Relaxed structures: P63/mmc MoSe2(0001) on P-4m2 Ga2AsP(001) [zincblende (100)]

10 cells of MoSe2(0001) on 6 of Ga2AsP(001), with [1-100] along [110]; the film is strained by +0.3% and −3.5% in the plane and +1.1% along its normal. The learned potential PET-MAD placed the film on the substrate, for up to three pairs of terminations. DFT then relaxed up to 6 Å on each side of the interface, with the rest of the substrate held and the rest of the film rigid, and the same atoms of each slab alone.

The interface (24 As, 48 Ga, 40 Mo, 24 P and 80 Se atoms), relaxed in r2SCAN+rVV10:
216
Lattice="3.9122 3.9122 0 -11.7367 11.7367 0 0 0 60.48" pbc="T T F"
Ga -0.003 5.868 7.075
Ga -3.915 9.78 7.075
Ga -7.827 13.693 7.075
P -1.734 1.958 7.189
P 1.727 1.96 7.192
P -5.646 5.87 7.189
P -2.185 5.872 7.192
P -9.558 9.783 7.189
P -6.097 9.784 7.192
Ga -1.958 3.914 8.618
Ga 1.952 3.914 8.621
Ga -5.87 7.826 8.618
Ga -1.961 7.826 8.621
Ga -9.782 11.738 8.618
Ga -5.873 11.738 8.621
As -0.003 0.003 10.081
As -3.915 3.915 10.081
As -0.002 3.91 10.082
As -7.828 7.827 10.081
As -3.914 7.822 10.082
As -7.827 11.735 10.082
Ga 0 1.956 11.505
Ga -3.912 5.868 11.505
Ga 0 5.868 11.505
Ga -7.825 9.781 11.505
Ga -3.912 9.781 11.505
Ga -7.824 13.693 11.505
P -1.956 1.956 12.847
P 1.956 1.956 12.847
P -5.868 5.868 12.847
P -1.956 5.868 12.847
P -9.781 9.781 12.847
P -5.868 9.781 12.847
Ga -1.956 3.912 14.188
Ga 1.956 3.912 14.188
Ga -5.868 7.824 14.188
Ga -1.956 7.824 14.188
Ga -9.781 11.737 14.188
Ga -5.868 11.737 14.188
As 0 0 15.627
As -3.912 3.912 15.627
As 0 3.912 15.627
As -7.824 7.824 15.627
As -3.912 7.825 15.627
As -7.824 11.737 15.627
Ga 0 1.956 17.066
Ga -3.912 5.868 17.066
Ga 0 5.868 17.066
Ga -7.825 9.781 17.066
Ga -3.912 9.781 17.066
Ga -7.824 13.693 17.066
P -1.956 1.956 18.408
P 1.956 1.956 18.408
P -5.868 5.868 18.408
P -1.956 5.868 18.408
P -9.781 9.781 18.408
P -5.868 9.781 18.408
Ga -1.956 3.912 19.75
Ga 1.956 3.912 19.75
Ga -5.868 7.824 19.75
Ga -1.956 7.824 19.75
Ga -9.781 11.737 19.75
Ga -5.868 11.737 19.75
As 0 0 21.189
As -3.912 3.912 21.189
As 0 3.912 21.189
As -7.824 7.824 21.189
As -3.912 7.825 21.189
As -7.824 11.737 21.189
Ga -0.007 1.955 22.615
Ga -3.908 5.869 22.62
Ga 0 5.869 22.627
Ga -7.818 9.781 22.611
Ga -3.91 9.779 22.627
Ga -7.824 13.693 22.624
P 1.945 1.957 23.948
P -9.766 9.782 23.946
P -1.951 1.958 23.961
P -5.86 5.863 23.957
P -1.958 5.87 23.961
P -5.876 9.774 23.956
Ga -1.955 3.918 25.315
Ga 1.951 3.908 25.306
Ga -5.867 7.812 25.311
Ga -1.951 7.825 25.319
Ga -9.775 11.74 25.299
Ga -5.861 11.738 25.296
As -0.001 4.22 26.85
As 0.015 7.514 26.841
As -3.917 8.144 26.825
As -3.922 11.418 26.844
As -7.809 12.07 26.82
As -7.825 15.312 26.814
Ga 0.014 1.936 27.125
Ga -7.825 9.791 27.064
Ga -3.914 5.876 27.244
Se 0.575 1.389 30.2
Se -1.778 3.719 30.184
Se 1.361 4.51 30.195
Se -4.127 6.059 30.193
Se -1.002 6.84 30.186
Se -6.466 8.425 30.194
Se -3.344 9.21 30.195
Se -8.827 10.751 30.19
Se -5.695 11.543 30.189
Se -8.041 13.886 30.189
Mo -1.246 1.914 31.869
Mo 1.891 2.695 31.871
Mo -3.592 4.243 31.856
Mo -0.465 5.032 31.863
Mo -5.943 6.606 31.865
Mo -2.81 7.387 31.859
Mo -8.288 8.943 31.865
Mo -5.157 9.732 31.87
Mo -10.64 11.29 31.861
Mo -7.51 12.074 31.864
Se 0.572 1.374 33.539
Se -1.781 3.724 33.54
Se 1.352 4.509 33.542
Se -4.123 6.065 33.533
Se -0.998 6.85 33.533
Se -6.473 8.416 33.543
Se -3.339 9.199 33.539
Se -8.825 10.759 33.537
Se -5.694 11.546 33.541
Se -8.034 13.891 33.541
Se -1.232 1.921 36.849
Se 1.897 2.703 36.849
Se -3.58 4.268 36.849
Se -0.45 5.051 36.849
Se -5.927 6.616 36.849
Se -2.797 7.398 36.849
Se -8.274 8.963 36.849
Se -5.145 9.745 36.849
Se -10.622 11.31 36.849
Se -7.492 12.093 36.849
Mo 0.583 1.389 38.526
Mo -1.764 3.736 38.526
Mo 1.366 4.519 38.526
Mo -4.111 6.084 38.526
Mo -0.982 6.866 38.526
Mo -6.459 8.431 38.526
Mo -3.329 9.213 38.526
Mo -8.806 10.778 38.526
Mo -5.676 11.561 38.526
Mo -8.024 13.908 38.526
Se -1.233 1.921 40.203
Se 1.897 2.703 40.203
Se -3.58 4.268 40.203
Se -0.45 5.051 40.203
Se -5.928 6.616 40.203
Se -2.798 7.398 40.203
Se -8.275 8.963 40.203
Se -5.145 9.745 40.203
Se -10.622 11.31 40.203
Se -7.492 12.093 40.203
Se 0.594 1.394 43.488
Se -1.753 3.741 43.488
Se 1.377 4.524 43.488
Se -4.101 6.089 43.488
Se -0.971 6.871 43.488
Se -6.448 8.436 43.488
Se -3.318 9.218 43.488
Se -8.795 10.783 43.488
Se -5.665 11.566 43.488
Se -8.013 13.913 43.488
Mo -1.222 1.926 45.165
Mo 1.908 2.708 45.165
Mo -3.569 4.273 45.165
Mo -0.439 5.056 45.165
Mo -5.916 6.621 45.165
Mo -2.786 7.403 45.165
Mo -8.264 8.968 45.165
Mo -5.134 9.751 45.165
Mo -10.611 11.316 45.165
Mo -7.481 12.098 45.165
Se 0.596 1.394 46.841
Se -1.752 3.741 46.841
Se 1.378 4.524 46.841
Se -4.099 6.088 46.841
Se -0.969 6.871 46.841
Se -6.446 8.436 46.841
Se -3.317 9.218 46.841
Se -8.794 10.783 46.841
Se -5.664 11.566 46.841
Se -8.011 13.913 46.841
Se -1.241 1.915 50.136
Se 1.888 2.698 50.136
Se -3.589 4.263 50.136
Se -0.459 5.045 50.136
Se -5.936 6.61 50.136
Se -2.806 7.393 50.136
Se -8.283 8.957 50.136
Se -5.154 9.74 50.136
Se -10.631 11.305 50.136
Se -7.501 12.087 50.136
Mo 0.574 1.383 51.804
Mo -1.773 3.731 51.804
Mo 1.357 4.513 51.804
Mo -4.12 6.078 51.804
Mo -0.991 6.86 51.804
Mo -6.468 8.425 51.804
Mo -3.338 9.208 51.804
Mo -8.815 10.773 51.804
Mo -5.685 11.555 51.804
Mo -8.033 13.902 51.804
Se -1.24 1.915 53.477
Se 1.889 2.697 53.477
Se -3.588 4.262 53.477
Se -0.458 5.045 53.477
Se -5.935 6.61 53.477
Se -2.805 7.392 53.477
Se -8.282 8.957 53.477
Se -5.153 9.74 53.477
Se -10.63 11.305 53.477
Se -7.5 12.087 53.477

The strained slab of P63/mmc MoSe2(0001) alone (40 Mo and 80 Se atoms), relaxed in r2SCAN+rVV10:
120
Lattice="3.9122 3.9122 0 -11.7367 11.7367 0 0 0 38.4" pbc="T T F"
Se 0.555 1.36 7.578
Se -1.792 3.707 7.578
Se 1.337 4.49 7.578
Se -4.14 6.054 7.578
Se -1.01 6.837 7.578
Se -6.487 8.402 7.578
Se -3.357 9.185 7.578
Se -8.835 10.75 7.578
Se -5.705 11.532 7.578
Se -8.052 13.88 7.578
Mo -1.26 1.892 9.251
Mo 1.869 2.674 9.251
Mo -3.607 4.239 9.251
Mo -0.478 5.021 9.251
Mo -5.955 6.587 9.251
Mo -2.825 7.369 9.251
Mo -8.303 8.934 9.251
Mo -5.173 9.717 9.251
Mo -10.65 11.281 9.251
Mo -7.52 12.064 9.251
Se 0.555 1.36 10.927
Se -1.792 3.707 10.927
Se 1.337 4.489 10.927
Se -4.139 6.055 10.927
Se -1.01 6.837 10.927
Se -6.487 8.402 10.927
Se -3.357 9.184 10.926
Se -8.835 10.75 10.927
Se -5.705 11.532 10.927
Se -8.052 13.879 10.927
Se -1.282 1.881 14.204
Se 1.848 2.663 14.204
Se -3.629 4.228 14.204
Se -0.5 5.011 14.204
Se -5.977 6.576 14.204
Se -2.847 7.358 14.204
Se -8.324 8.923 14.204
Se -5.194 9.705 14.204
Se -10.671 11.27 14.204
Se -7.542 12.053 14.204
Mo 0.534 1.349 15.881
Mo -1.813 3.696 15.881
Mo 1.316 4.479 15.881
Mo -4.161 6.044 15.881
Mo -1.031 6.826 15.881
Mo -6.508 8.391 15.881
Mo -3.378 9.173 15.881
Mo -8.855 10.738 15.881
Mo -5.726 11.521 15.881
Mo -8.073 13.868 15.881
Se -1.282 1.881 17.558
Se 1.847 2.663 17.558
Se -3.63 4.228 17.558
Se -0.5 5.011 17.558
Se -5.977 6.576 17.558
Se -2.847 7.358 17.558
Se -8.324 8.923 17.558
Se -5.194 9.705 17.558
Se -10.672 11.27 17.558
Se -7.542 12.053 17.558
Se 0.545 1.354 20.843
Se -1.803 3.701 20.843
Se 1.327 4.484 20.843
Se -4.15 6.049 20.843
Se -1.02 6.831 20.843
Se -6.497 8.396 20.843
Se -3.368 9.178 20.843
Se -8.845 10.743 20.843
Se -5.715 11.526 20.843
Se -8.062 13.873 20.843
Mo -1.271 1.886 22.519
Mo 1.859 2.668 22.519
Mo -3.618 4.233 22.519
Mo -0.488 5.016 22.519
Mo -5.966 6.581 22.519
Mo -2.836 7.363 22.519
Mo -8.313 8.928 22.519
Mo -5.183 9.711 22.519
Mo -10.66 11.275 22.519
Mo -7.53 12.058 22.519
Se 0.546 1.354 24.196
Se -1.801 3.701 24.196
Se 1.329 4.484 24.196
Se -4.148 6.048 24.196
Se -1.019 6.831 24.196
Se -6.496 8.396 24.196
Se -3.366 9.178 24.196
Se -8.843 10.743 24.196
Se -5.713 11.526 24.196
Se -8.061 13.873 24.196
Se -1.291 1.875 27.491
Se 1.839 2.658 27.491
Se -3.638 4.223 27.491
Se -0.508 5.005 27.491
Se -5.986 6.57 27.491
Se -2.856 7.352 27.491
Se -8.333 8.917 27.491
Se -5.203 9.7 27.491
Se -10.68 11.265 27.491
Se -7.55 12.047 27.491
Mo 0.525 1.343 29.159
Mo -1.822 3.691 29.159
Mo 1.307 4.473 29.159
Mo -4.17 6.038 29.159
Mo -1.04 6.82 29.159
Mo -6.517 8.385 29.159
Mo -3.387 9.168 29.159
Mo -8.864 10.733 29.159
Mo -5.735 11.515 29.159
Mo -8.082 13.862 29.159
Se -1.29 1.875 30.832
Se 1.84 2.658 30.832
Se -3.637 4.222 30.832
Se -0.507 5.005 30.832
Se -5.984 6.57 30.832
Se -2.855 7.352 30.832
Se -8.332 8.917 30.832
Se -5.202 9.7 30.832
Se -10.679 11.264 30.832
Se -7.549 12.047 30.832

The interface (24 As, 48 Ga, 40 Mo, 24 P and 80 Se atoms), relaxed in r2SCAN+rVV10:
216
Lattice="3.9122 3.9122 0 -11.7367 11.7367 0 0 0 60.48" pbc="T T F"
Ga -1.956 3.915 7.106
Ga -5.868 7.827 7.106
Ga -9.781 11.739 7.106
As 0.32 3.918 7.219
As 3.59 3.916 7.225
As -3.592 7.83 7.219
As -0.322 7.828 7.225
As -7.504 11.743 7.219
As -4.234 11.741 7.225
Ga -0.001 1.961 8.747
Ga -3.913 5.873 8.747
Ga -7.826 9.785 8.747
Ga 0.001 5.872 8.751
Ga -3.911 9.784 8.751
Ga -7.823 13.697 8.751
P -1.954 1.963 10.124
P -5.866 5.875 10.124
P -1.957 5.862 10.125
P -9.778 9.788 10.124
P -5.869 9.774 10.125
P -9.781 13.686 10.125
Ga -1.956 3.912 11.455
Ga 1.956 3.912 11.455
Ga -5.868 7.824 11.455
Ga -1.956 7.824 11.455
Ga -9.781 11.737 11.455
Ga -5.868 11.737 11.455
As 0 0 12.894
As -3.912 3.912 12.894
As 0 3.912 12.894
As -7.824 7.824 12.894
As -3.912 7.825 12.894
As -7.824 11.737 12.894
Ga 0 1.956 14.333
Ga -3.912 5.868 14.333
Ga 0 5.868 14.333
Ga -7.825 9.781 14.333
Ga -3.912 9.781 14.333
Ga -7.824 13.693 14.333
P -1.956 1.956 15.675
P 1.956 1.956 15.675
P -5.868 5.868 15.675
P -1.956 5.868 15.675
P -9.781 9.781 15.675
P -5.868 9.781 15.675
Ga -1.956 3.912 17.016
Ga 1.956 3.912 17.016
Ga -5.868 7.824 17.016
Ga -1.956 7.824 17.016
Ga -9.781 11.737 17.016
Ga -5.868 11.737 17.016
As 0 0 18.455
As -3.912 3.912 18.455
As 0 3.912 18.455
As -7.824 7.824 18.455
As -3.912 7.825 18.455
As -7.824 11.737 18.455
Ga 0 1.956 19.894
Ga -3.912 5.868 19.894
Ga 0 5.868 19.894
Ga -7.825 9.781 19.894
Ga -3.912 9.781 19.894
Ga -7.824 13.693 19.894
P -1.956 1.956 21.236
P 1.956 1.956 21.236
P -5.868 5.868 21.236
P -1.956 5.868 21.236
P -9.781 9.781 21.236
P -5.868 9.781 21.236
Ga -1.952 3.911 22.576
Ga 1.962 3.913 22.583
Ga -5.87 7.826 22.573
Ga -1.952 7.825 22.573
Ga -9.78 11.737 22.578
Ga -5.876 11.736 22.579
As 0 3.911 24.01
As -7.826 7.828 24.002
As -3.91 7.83 23.998
As 0.003 7.819 24.007
As -11.727 11.741 24.018
As -7.831 11.74 24.018
Ga -3.911 5.872 25.444
Ga 0.01 1.962 25.474
Ga 0.002 5.862 25.466
Ga -7.83 9.777 25.464
Ga -3.911 9.787 25.452
Ga -7.823 13.698 25.474
P -1.955 2.191 26.87
P -1.972 5.65 26.881
P -5.856 6.109 26.866
P -5.868 9.537 26.861
P -9.784 9.985 26.899
P -9.767 13.492 26.897
Ga -1.962 7.837 27.112
Ga -5.852 11.712 27.21
Ga 1.952 3.933 27.274
Se 0.853 1.045 30.21
Se -1.487 3.413 30.218
Se 1.642 4.173 30.225
Se -3.835 5.746 30.214
Se -0.693 6.542 30.224
Se -6.184 8.089 30.209
Se -3.057 8.868 30.215
Se -8.518 10.455 30.22
Se -5.393 11.246 30.227
Se -7.745 13.576 30.21
Mo -0.953 1.593 31.887
Mo 2.177 2.356 31.885
Mo -3.296 3.937 31.899
Mo -0.178 4.719 31.894
Mo -5.652 6.28 31.888
Mo -2.519 7.06 31.891
Mo -7.985 8.639 31.895
Mo -4.871 9.405 31.883
Mo -10.344 10.975 31.889
Mo -7.215 11.77 31.896
Se 0.858 1.054 33.562
Se -1.482 3.401 33.57
Se 1.646 4.18 33.557
Se -3.837 5.752 33.567
Se -0.704 6.533 33.569
Se -6.176 8.096 33.565
Se -3.056 8.877 33.56
Se -8.526 10.451 33.568
Se -5.393 11.228 33.56
Se -7.747 13.579 33.567
Se -0.93 1.608 36.784
Se 2.2 2.39 36.784
Se -3.277 3.955 36.784
Se -0.148 4.738 36.784
Se -5.625 6.303 36.784
Se -2.495 7.085 36.784
Se -7.972 8.65 36.784
Se -4.842 9.432 36.784
Se -10.319 10.997 36.784
Se -7.19 11.78 36.784
Mo 0.886 1.076 38.461
Mo -1.462 3.423 38.461
Mo 1.668 4.206 38.461
Mo -3.809 5.771 38.461
Mo -0.679 6.553 38.461
Mo -6.156 8.118 38.461
Mo -3.026 8.9 38.461
Mo -8.504 10.465 38.461
Mo -5.374 11.248 38.461
Mo -7.721 13.595 38.461
Se -0.93 1.608 40.139
Se 2.199 2.39 40.139
Se -3.278 3.955 40.139
Se -0.148 4.738 40.139
Se -5.625 6.303 40.139
Se -2.495 7.085 40.139
Se -7.973 8.65 40.139
Se -4.843 9.432 40.139
Se -10.32 10.997 40.139
Se -7.19 11.78 40.139
Se 0.896 1.081 43.424
Se -1.451 3.428 43.424
Se 1.679 4.211 43.424
Se -3.798 5.776 43.424
Se -0.668 6.558 43.424
Se -6.145 8.123 43.424
Se -3.016 8.905 43.424
Se -8.493 10.47 43.424
Se -5.363 11.253 43.424
Se -7.71 13.6 43.424
Mo -0.919 1.613 45.1
Mo 2.211 2.395 45.1
Mo -3.266 3.96 45.1
Mo -0.137 4.743 45.1
Mo -5.614 6.308 45.1
Mo -2.484 7.09 45.1
Mo -7.961 8.655 45.1
Mo -4.831 9.437 45.1
Mo -10.309 11.002 45.1
Mo -7.179 11.785 45.1
Se 0.898 1.081 46.776
Se -1.449 3.428 46.776
Se 1.68 4.21 46.776
Se -3.797 5.775 46.776
Se -0.667 6.558 46.776
Se -6.144 8.123 46.776
Se -3.014 8.905 46.776
Se -8.491 10.47 46.776
Se -5.361 11.252 46.776
Se -7.709 13.6 46.776
Se -0.939 1.602 50.072
Se 2.191 2.385 50.072
Se -3.286 3.95 50.072
Se -0.157 4.732 50.072
Se -5.634 6.297 50.072
Se -2.504 7.079 50.072
Se -7.981 8.644 50.072
Se -4.851 9.427 50.072
Se -10.328 10.992 50.072
Se -7.199 11.774 50.072
Mo 0.877 1.07 51.739
Mo -1.471 3.417 51.739
Mo 1.659 4.2 51.739
Mo -3.818 5.765 51.739
Mo -0.688 6.547 51.739
Mo -6.165 8.112 51.739
Mo -3.036 8.895 51.739
Mo -8.513 10.46 51.739
Mo -5.383 11.242 51.739
Mo -7.73 13.589 51.739
Se -0.938 1.602 53.412
Se 2.192 2.384 53.412
Se -3.285 3.949 53.412
Se -0.155 4.732 53.412
Se -5.633 6.297 53.412
Se -2.503 7.079 53.412
Se -7.98 8.644 53.412
Se -4.85 9.426 53.412
Se -10.327 10.991 53.412
Se -7.197 11.774 53.412
